Y3ZnAl2 (P-3m1)

The starting structure is a guess, made by putting other elements into a known structure and scaling its cell.

We optimised the atoms and lattice with plane-wave r2SCAN in VASP, keeping the symmetry. We then ran the hybrid HSE06 (VASP) on the result. For comparison we relaxed it with PBEsol (GPAW) and the machine-learned potential MACE-MPA-0.

Computing times, on virtual CPUs of a shared Intel Xeon server
Method | k-points | One run
r2SCAN (VASP) | 8×8×3 | not given
r2SCAN (GPAW) | 8×8×3 | 35 min on 8 CPUs
PBEsol (GPAW) | 8×8×3 | 12 min on 2 CPUs
rMGGAC (VASP) | 8×8×3 | not given
rSCAN (GPAW) | 8×8×3 | 36 min on 8 CPUs
HSE06 (VASP) | 8×8×4 | not given
MACE-MPA-0 | n/a | under 1 s on 1 CPU
One run is the wall time to compute the 12-atom cell from scratch, at fixed geometry with those k-points, plus any analysis of its bands, orbitals and charges, which differs between methods. HSE06 (VASP) takes its exact exchange from every second k-point along each axis.

HSE06 tends to make a metal's bands too wide and its moments too large, so a GGA is often nearer to measurement. The density of states is a broadened average over interpolated bands, and can be 20% or more from the value at the Fermi level itself.

Formation energy (eV/atom): r2SCAN gives −0.454, PBEsol gives −0.423, MACE-MPA-0 gives −0.411
Volume per atom (Å³): r2SCAN gives 23.16, PBEsol gives 22.39, MACE-MPA-0 gives 23.47
Bulk modulus (GPa): PBEsol gives 69, MACE-MPA-0 gives 62
Density of states within 0.4 eV of E_F (states/eV per atom): r2SCAN gives 0.49, HSE06 gives 0.39, PBEsol gives 0.56
Shear modulus (GPa): PBEsol gives 41, MACE-MPA-0 gives 37
Debye temperature from elasticity (K): PBEsol gives 344, MACE-MPA-0 gives 330
Highest phonon at Γ (cm⁻¹): PBEsol gives 275, MACE-MPA-0 gives 237

It has no band gap in r2SCAN, and the states at the Fermi level are mainly Y d. It has none in HSE06 either.

At 0 K, PBEsol finds no imaginary vibration at the zone centre.

The crystal is trigonal (P-3m1). Its primitive cell in extended XYZ format, in Å:
12
Lattice="5.0798 0 0 -2.5399 4.3993 0 0 0 12.4388" pbc="T T T"
Al 0 0 0
Al 0 0 6.219
Al 0 2.933 4.132
Al 2.54 1.466 8.307
Zn 0 2.933 10.374
Zn 2.54 1.466 2.065
Y 0 0 3.084
Y 0 0 9.355
Y 0 2.933 1.041
Y 2.54 1.466 11.398
Y 0 2.933 7.289
Y 2.54 1.466 5.15